Relaxed structures: amorphous Si50Na35K15 oxide

A learned potential made each cell by melting and quenching, and DFT then relaxed it at 0 K.

A cell of the glass, with its volume free (K7Na15O55Si22), relaxed in r2SCAN+rVV10:
99
Lattice="11.4168 0 0 0 11.4168 0 0 0 11.4168" pbc="T T T"
O 3.791 10.01 0.047
Na 7.967 4.643 0.496
Na 4.389 5.66 0.486
O 1.137 1.361 0.629
O 6.736 8.487 0.774
O 9.932 1.287 0.913
O 11.229 4.603 1.36
Na 9.062 10.457 1.589
Si 11.361 1.053 1.734
K 1.897 9.148 1.747
O 2.208 3.898 2.239
Si 6.333 8.337 2.335
O 11.356 11.036 2.371
O 4.698 4.786 2.514
K 4.186 11.369 2.522
Si 0.599 3.862 2.568
O 6.5 6.743 2.729
O 0.027 2.352 2.799
O 4.953 8.922 2.759
O 7.404 4.312 2.883
O 7.704 9.018 3.016
K 9.347 6.796 3.097
Si 6.158 5.237 3.196
Si 3.271 4.583 3.286
O 0.407 7.49 3.536
O 8.427 0.078 3.625
Na 7.256 2.056 3.559
O 2.666 6.074 3.634
O 0.36 4.786 3.902
Si 1.097 6.259 4.215
Na 11.414 9.621 4.24
O 2.418 10.116 4.192
Si 8.012 10.1 4.22
O 5.194 1.749 4.292
Na 3.584 8.273 4.284
O 3.355 3.727 4.618
Na 10.216 1.135 4.675
O 2.625 1.297 4.81
O 5.787 5.237 4.804
Si 3.931 2.246 5.123
O 9.189 9.394 5.125
O 6.625 10.133 5.126
Na 8.354 4.733 5.206
Si 2.014 11.246 5.231
O 0.469 0.015 5.55
O 5.498 7.696 5.595
O 7.94 2.489 5.66
O 9.047 6.785 5.746
O 1.294 6.327 5.845
Si 5.391 6.14 6.114
Si 6.208 9.011 6.228
Na 5.868 0.61 6.268
Si 9.093 8.252 6.373
Na 6.107 3.488 6.6
O 3.816 5.954 6.59
O 4.2 2.374 6.703
O 2.844 8.335 6.652
O 2.737 10.945 6.755
K 1.312 2.458 6.922
Si 2.441 6.774 6.887
O 7.537 8.614 7.019
Si 8.572 2.087 7.054
O 5.081 9.777 7.114
O 10.145 2.094 7.165
O 6.305 5.629 7.281
Si 3.462 9.662 7.37
O 10.061 8.63 7.572
O 7.774 0.762 7.835
K 11.378 10.866 7.94
O 7.854 3.1 8.266
K 8.551 5.982 8.418
O 1.876 6.581 8.386
Na 3.872 2.994 8.903
Na 8.225 9.808 8.877
O 3.271 9.573 8.963
Si 7.265 1.765 9.118
Na 10.008 3.22 9.172
Na 5.25 5.877 9.151
O 2.187 1.597 9.53
O 5.752 1.729 9.502
O 10.977 1.226 9.94
Si 2.279 6.238 9.947
O 7.975 7.914 9.945
O 3.341 5.068 9.997
O 5.296 8.183 9.998
Na 3.972 0.359 10.051
K 10.498 8.093 10.097
O 8.362 1.617 10.33
Si 3.863 8.887 10.371
Si 0.987 1.887 10.496
O 0.595 3.483 10.488
O 9.835 5.004 10.574
O 2.839 7.611 10.678
O 9.461 10.585 10.692
Si 9.66 0.724 10.805
O 0.874 6.036 10.775
Si 6.693 7.615 10.804
Si 11.292 4.789 11.147
O 6.403 6.05 11.083

A cell of the glass, with its volume free (K6Na16O55Si22), relaxed in r2SCAN+rVV10:
99
Lattice="11.2748 0 0 0 11.2748 0 0 0 11.2748" pbc="T T T"
O 1.699 9.724 0.085
O 0.832 7.286 0.287
Si 1.911 11.258 0.393
O 7.239 4.983 0.456
Na 10.37 8.813 1.047
O 7.93 2.358 1.06
O 9.081 6.822 1.206
Si 7.806 6.004 1.632
Na 3.038 7.447 1.832
K 10.508 1.661 1.885
Na 4.554 4.187 1.872
O 1.916 0.291 2.001
O 6.401 6.822 1.974
O 7.296 9.279 2.047
O 4.672 8.894 2.241
K 4.717 0.279 2.317
O 9.724 10.449 2.471
O 7.307 0.481 2.61
Si 7.326 2.114 2.585
K 0.077 6.088 2.595
Si 6.08 8.295 2.572
Si 8.194 10.413 2.807
O 5.891 2.672 2.926
O 7.983 5.098 2.967
O 2.961 5.436 2.978
Si 1.633 0.041 3.595
O 8.542 2.585 3.558
O 1.416 9.691 3.811
Si 8.685 4.15 4.134
O 0.477 0.928 4.19
O 6.349 8.164 4.213
O 3.083 0.361 4.347
O 10.219 4.511 4.303
Si 2.784 5.718 4.543
O 8.027 10.144 4.468
O 2.104 7.28 4.642
Na 6.482 5.991 4.683
Na 10.439 10.252 4.682
Na 0.53 3.128 4.824
O 5.385 10.529 4.853
Si 6.647 9.516 5.05
Si 1.72 8.755 5.146
Na 5.958 2.745 5.247
O 4.264 5.897 5.305
O 7.758 4.305 5.421
O 1.889 4.761 5.454
Si 3.908 10.81 5.47
O 3.069 9.471 5.873
O 0.491 8.847 6.151
Na 9.757 5.306 6.48
O 6.811 9.172 6.585
O 4.094 0.46 6.778
Si 4.665 5.447 6.847
O 5.089 3.912 6.949
O 6.03 6.422 7.054
O 6.611 1.349 7.152
Na 8.869 1.302 7.296
K 2.605 2.942 7.279
Na 1.502 6.376 7.312
Na 7.279 3.579 7.455
O 8.681 6.94 7.69
Si 5.329 0.751 7.841
O 9.523 3.384 7.788
Na 1.605 10.143 7.835
O 3.594 5.784 7.997
Na 10.531 8.267 8.086
Si 6.902 9.56 8.135
Si 7.197 6.733 8.154
O 8.304 10.331 8.347
O 1.503 0.961 8.466
O 11.264 5.346 8.542
O 5.647 10.529 8.542
Na 3.892 7.848 8.661
Si 10.406 4.059 8.926
O 6.657 8.149 8.933
O 4.587 1.644 8.993
O 10.243 0.564 9.08
O 1.455 8.282 9.054
O 7.029 5.428 9.187
Na 4.935 4.2 9.273
Si 0.379 1.335 9.489
O 0.105 2.939 9.671
Si 9.201 10.732 9.698
O 7.259 2.98 9.952
O 9.398 4.569 10.2
Si 7.799 4.511 10.308
O 9.795 9.412 10.279
K 2.053 5.103 10.377
Na 10.185 6.801 10.435
O 8.167 0.401 10.581
Si 4.335 1.704 10.614
Si 1.817 8.188 10.636
O 3.357 7.718 10.814
Si 7.31 1.7 10.996
O 3.937 3.169 11.045
O 3.375 0.476 11.121
O 0.715 0.891 11.055
K 5.292 9.439 11.052
O 5.788 1.181 11.235

A cell of the glass, with its volume free (K7Na15O55Si22), relaxed in r2SCAN+rVV10:
99
Lattice="11.3596 0 0 0 11.3596 0 0 0 11.3596" pbc="T T T"
O 8.812 1.372 0.2
Si 10.118 6.883 0.316
Si 0.193 9.447 0.431
O 7.084 3.398 0.765
O 10.689 10.876 0.767
O 5.857 6.864 1.079
O 10.718 8.234 1.116
Na 4.98 2.73 1.298
O 1.575 9.655 1.288
Na 2.099 1.217 1.402
O 9.315 6.074 1.426
O 4.506 0.541 1.826
K 7.814 8.289 1.896
O 3.801 5.35 2.012
O 2.116 3.257 2.199
Na 8.529 4.241 2.322
Si 5.177 6.198 2.324
Si 3.012 4.273 3.042
Si 1.548 9.689 2.959
Na 10.172 0.133 3.1
O 6.266 5.162 3.077
O 2.409 11.065 3.218
Si 4.038 11.279 3.196
O 9.63 2.426 3.366
K 0.169 6.661 3.444
O 4.385 3.39 3.494
O 4.885 7.256 3.529
O 2.49 8.443 3.467
O 0.098 9.682 3.564
O 4.725 9.838 3.647
O 6.949 2.708 3.679
Si 5.858 3.852 3.94
Na 0.564 3.094 4.037
Si 8.339 1.935 4.179
O 2.234 4.981 4.232
Si 3.982 8.425 4.179
O 8.121 0.355 4.29
O 4.308 0.836 4.546
Na 6.23 10.957 5.205
O 1.757 1.196 5.476
O 5.797 4.263 5.527
O 8.478 2.639 5.72
K 9.994 9.053 5.686
Si 3.347 1.24 5.788
O 9.924 6.358 5.811
O 3.9 8.26 5.751
O 10.642 1.262 6.06
O 10.941 3.917 6.148
Na 2.746 6.079 6.124
O 3.691 2.751 6.226
Si 9.932 2.669 6.427
Si 0.7 0.636 6.619
Si 4.884 3.682 6.73
Si 10.861 5.507 6.77
O 0.586 10.439 6.832
O 3.575 0.191 6.989
K 7.653 5.565 6.997
Na 2.532 9.386 7.076
O 0.818 6.228 7.308
O 6.098 10.969 7.459
Na 7.69 1.152 7.58
O 4.28 4.902 7.586
O 5.887 2.794 7.676
K 5.88 8.252 7.696
O 1.057 1.444 7.996
O 9.495 2.643 8.006
O 9.985 5.136 8.223
Si 4.671 11.091 8.161
O 8.826 8.744 8.301
Na 10.653 10.122 8.592
Na 10.417 7.227 8.88
O 4.002 9.832 8.886
Si 10.009 3.771 9.096
Si 5.508 2.385 9.224
Si 4.695 5.215 9.21
O 6.162 5.823 9.189
O 4.665 1.009 9.267
Si 0.638 1.695 9.546
Na 1.603 6.986 9.497
O 0.095 3.262 9.62
O 10.633 0.75 9.75
Si 8.254 8.853 9.802
O 6.96 2.005 9.87
O 4.722 3.632 9.889
O 3.537 6.072 9.857
O 6.715 8.88 10.134
O 0.536 9.266 10.245
O 8.919 3.763 10.287
Na 2.481 10.617 10.325
O 8.826 10.339 10.407
O 1.734 1.382 10.618
Na 4.946 7.698 10.62
O 8.966 7.622 10.681
O 11.237 6.205 10.773
Si 9.737 0.173 10.974
Si 7.935 2.675 11.037
K 1.898 4.433 11.23
Na 7.357 5.714 11.153
K 6.112 11.049 11.29

A cell of the glass, with its volume free (K6Na16O55Si22), relaxed in r2SCAN+rVV10:
99
Lattice="11.3378 0 0 0 11.3378 0 0 0 11.3378" pbc="T T T"
O 0.635 0.134 0.046
Si 0.474 8.387 0.046
K 4.157 10.185 0.103
O 11.087 6.967 0.259
O 6.276 7.123 0.378
O 10.693 4.388 0.599
Na 7.586 9.188 1.29
O 0.616 9.263 1.42
Na 6.294 0.707 1.452
Na 10.01 2.485 1.502
O 5.424 2.842 1.469
Si 0.748 10.916 1.626
Na 1.316 3.834 1.815
Na 9.334 5.979 1.77
O 8.361 1.005 2.05
Si 6.053 6.847 2.021
O 2.206 0.119 2.074
O 5.321 5.45 2.211
O 10.843 0.32 2.332
O 4.972 8.042 2.442
Si 4.848 3.854 2.62
Na 7.416 2.874 2.732
O 7.452 7.063 2.741
O 9.199 9.688 2.737
O 3.259 3.978 2.79
Si 9.262 11.276 2.794
K 2.693 6.564 2.884
O 6.323 10.313 2.881
O 8.977 4.281 3.192
Si 5.212 9.347 3.428
O 11.326 2.987 3.496
O 0.034 5.646 3.572
Na 10.986 8.546 3.59
O 3.799 10.098 3.562
Si 2.492 11.044 3.716
Si 10.412 4.242 3.865
O 5.657 3.592 4.01
O 1.159 10.198 4.014
Na 7.905 8.735 4.311
O 9.219 0.413 4.402
Na 0.238 1.038 4.422
Na 2.082 3.197 4.494
Na 7.296 5.211 4.452
O 2.736 0.989 4.634
K 5.507 1.069 4.676
O 5.648 8.849 4.957
O 3.336 7.571 5.192
Si 0.259 5.806 5.28
O 10.343 4.651 5.507
O 11.203 7.304 5.662
Na 1.519 8.755 5.736
O 1.595 5.105 5.794
K 4.243 5.055 5.899
Si 9.17 0.292 5.98
Si 4.415 8.394 5.975
O 8.855 10.076 6.421
O 10.639 0.747 6.464
O 8.045 1.263 6.644
O 6.961 5.599 6.684
O 3.834 9.795 6.654
Na 3.434 1.425 6.989
O 1.434 10.685 7.119
O 5.086 7.499 7.18
O 5.548 1.88 7.392
O 7.602 8.07 7.408
O 6.512 10.661 7.437
Si 0.531 0.657 7.528
O 1.346 1.994 7.629
K 8.857 3.942 7.589
Si 6.521 6.823 7.558
Si 7.772 9.65 7.59
Si 6.764 0.958 7.694
Na 1.232 4.26 7.891
Si 2.797 10.116 7.878
K 10.433 7.593 8.134
O 2.307 8.594 8.308
O 11.145 0.277 8.94
O 3.25 11.075 9.035
O 2.675 6.126 9.087
O 8.397 9.922 9.057
O 7.447 1.071 9.2
O 6.417 6.449 9.171
O 11.158 5.37 9.391
Si 2.829 7.679 9.513
O 3.046 3.493 9.706
Na 2.075 1.53 9.861
O 4.373 7.927 10.002
Si 7.9 11.106 10.123
Si 2.967 4.962 10.246
O 10.974 9.309 10.315
Si 10.822 10.948 10.345
Si 5.416 6.719 10.411
Na 5.176 3.057 10.575
O 9.36 0.089 10.832
O 4.485 5.419 10.767
O 1.983 8.134 10.836
Si 0.094 5.387 10.955
O 6.763 10.65 11.099
O 1.764 5.24 11.33

A cell of the glass, with its volume free (K7Na15O55Si22), relaxed in r2SCAN+rVV10:
99
Lattice="11.2786 0 0 0 11.2786 0 0 0 11.2786" pbc="T T T"
O 2.806 10.421 0.088
O 10.725 7.087 0.352
O 8.171 7.866 0.486
Na 10.994 9.763 0.467
O 9.044 2.672 0.564
O 6.89 4.438 0.605
Si 2.133 0.54 0.737
O 1.666 5.655 0.806
Si 2.999 8.992 0.837
O 8.727 10.52 0.849
Na 2.53 3.47 0.884
Si 5.51 3.531 0.911
K 5.524 11.131 0.974
O 1.536 8.335 1.21
Si 0.772 6.877 1.268
O 0.768 0.152 1.427
Si 7.864 3.271 1.391
Na 3.859 6.236 1.389
O 6.461 2.293 1.522
O 3.211 1.363 1.564
Si 8.309 9.174 1.568
Na 9.994 0.974 1.801
O 4.453 4.184 1.872
O 3.751 9.394 2.251
O 6.978 9.147 2.443
O 9.655 8.715 2.496
O 0.231 6.795 2.827
O 8.231 3.732 2.894
Na 6.738 6.87 2.891
O 8.978 6.195 3.011
Si 10.044 7.372 3.273
O 4.609 7.126 3.379
K 4.637 1.993 3.629
Si 4.031 8.567 3.642
Na 1.237 10.952 3.613
O 10.491 0.64 3.891
Si 8.723 4.846 3.967
O 2.525 8.464 4.321
Na 7.102 10.354 4.323
Na 4.17 5.238 4.596
Na 0.643 5.526 4.655
O 4.852 9.585 4.7
O 7.413 5.406 4.782
O 9.959 4.45 4.872
O 10.157 7.613 4.892
O 3.14 0.34 5.136
Si 9.555 0.426 5.132
O 8.083 1.029 5.254
O 5.575 3.57 5.37
O 9.263 10.036 5.402
K 1.448 2.308 5.619
O 0.603 9.504 5.657
Si 1.949 8.577 5.831
Si 10.364 8.943 5.815
Si 4.001 10.501 5.823
O 2.354 4.785 5.893
Si 6.54 4.669 6.002
O 10.485 0.892 6.43
O 1.486 7.165 6.413
Na 6.509 1.911 6.477
Na 9.231 2.929 6.504
O 5.557 5.941 6.494
O 3.099 9.378 6.682
O 5.164 11.029 6.897
Si 2.032 5.722 7.147
O 7.537 4.188 7.159
K 9.795 5.804 7.33
O 10.122 8.506 7.359
K 7.252 8.795 7.706
Si 10.758 0.959 8.029
Si 4.972 6.015 8.021
O 3.368 6.321 7.983
O 1.115 1.201 8.068
O 0.947 5.289 8.221
Si 5.042 0.17 8.507
O 5.528 1.77 8.586
O 9.912 2.128 8.65
O 5.125 4.466 8.636
O 10.463 10.769 8.69
O 3.433 0.2 8.84
O 3.102 2.776 8.794
Si 10.761 9.154 8.768
O 5.839 6.981 8.913
Si 2.32 1.374 9.103
O 0.948 8.735 9.136
Na 3.132 9.145 9.113
Si 4.653 3.049 9.169
O 5.876 10.48 9.429
Na 7.277 4.94 9.451
Na 1.807 6.667 9.843
O 9.049 6.069 9.852
O 9.651 8.685 9.871
K 8.225 0.784 10.14
K 10.785 4 10.242
O 1.796 1.437 10.62
Si 9.355 7.316 10.744
Na 5.998 8.263 10.659
O 4.827 3.039 10.781
O 3.815 7.998 11.187

A cell of the glass, with its volume free (K7Na15O55Si22), relaxed in r2SCAN+rVV10:
99
Lattice="11.7286 0 0 0 11.7286 0 0 0 11.7286" pbc="T T T"
O 3.319 1.756 0.134
O 5.55 3.175 0.131
O 9.369 9.304 0.067
O 6.705 9.384 0.238
O 8.168 11.669 0.198
Na 4.61 10.292 0.251
Si 10.887 9.686 0.457
Si 7.041 3.624 0.707
O 11.703 8.292 0.681
O 5.671 0.624 0.802
Si 4.72 1.99 0.922
Na 9.862 2.453 0.861
O 0.8 0.643 0.988
O 11.122 4.197 1.038
Si 7.245 0.632 1.363
O 7.669 2.237 1.387
O 10.924 10.509 1.872
O 6.716 4.622 1.964
O 0.777 6.143 2.018
K 7.425 7.73 2.136
Si 0.127 7.593 2.155
Si 11.599 0.241 2.271
Na 2.252 1.874 2.313
Si 0.196 4.599 2.347
K 3.718 4.893 2.259
O 4.405 2.31 2.423
O 10.474 1.249 2.697
O 7.384 0.051 2.82
O 10.357 7.61 2.823
O 1.442 3.778 2.912
O 3.341 10.621 2.942
O 1.112 8.449 3.116
Na 5.147 0.282 3.244
O 0.945 0.084 3.501
Si 6.863 4.692 3.605
Na 9.326 10.98 3.595
Na 8.49 1.959 3.766
O 11.023 4.833 3.771
O 8.477 4.517 3.865
O 6.187 6.043 4.065
Si 2.329 11.096 4.052
O 6.263 3.338 4.321
O 8.56 8.946 4.313
Si 9.848 8.042 4.352
Na 4.316 9.022 4.602
Si 9.743 5.046 4.731
Si 0.996 8.577 4.745
Na 11.544 1.673 4.852
O 2.946 0.518 5.064
O 9.543 6.622 5.105
O 11.137 8.765 5.07
O 1.857 9.905 5.108
Na 1.182 4.65 5.16
O 5.284 10.97 5.225
O 9.628 0.619 5.388
O 1.594 7.292 5.476
Na 7.381 10.452 5.484
Na 4.754 5.407 5.717
Si 4.346 0.285 5.932
Si 6.212 2.845 5.905
O 4.943 1.806 6.045
O 7.531 1.921 6.116
O 9.806 4.276 6.133
O 4.172 7.524 6.231
K 7.105 7.162 6.384
O 0.298 3.012 6.566
Si 8.877 1.168 6.658
O 2.716 5.299 6.656
Si 2.736 6.924 6.713
O 6.065 4.072 6.882
K 2.74 2.768 7.247
Si 10.71 3.5 7.333
O 3.862 11.535 7.423
O 6.742 9.492 7.578
O 8.389 11.656 7.63
O 9.683 2.179 7.675
O 2.256 7.526 8.12
Na 4.53 8.775 8.111
Si 7.28 10.713 8.409
Na 1.469 5.239 8.624
O 10.92 4.385 8.652
O 6.144 0.113 8.84
K 1.559 9.901 8.762
Si 4.509 11.668 8.938
K 6.323 3.186 9.253
O 4.022 1.447 9.397
Na 9.172 0.884 9.658
O 8.109 10.308 9.765
O 4.041 10.427 9.789
O 2.185 3.315 9.927
O 1.629 0.682 10.213
Si 2.752 1.906 10.334
Na 0.026 3.468 10.575
O 10.855 1.433 10.835
K 9.829 5.776 10.786
O 11.622 10.577 11.028
Si 0.316 0.46 11.151
O 7.96 4.16 11.286
Si 7.967 10.105 11.379
